Relaxed crystal structures

Mg4ZnSe5 (Cmc21), relaxed in r2SCAN+rVV10:
{"group": "Cmc2_1", "cell": {"a": 4.153, "b": 36.111, "c": 6.75}, "sites": [["Mg", "4a", 0, 0.0671, -0.0032], ["Mg", "4a", 0, 0.2682, 0], ["Mg", "4a", 0, 0.465, -0.0004], ["Mg", "4a", 0, 0.6665, -0.0023], ["Zn", "4a", 0, 0.8665, -0.0002], ["Se", "4a", 0, 0.0695, 0.3774], ["Se", "4a", 0, 0.2662, 0.3795], ["Se", "4a", 0, 0.4677, 0.3788], ["Se", "4a", 0, 0.6641, 0.3806], ["Se", "4a", 0, 0.8664, 0.3643]]}
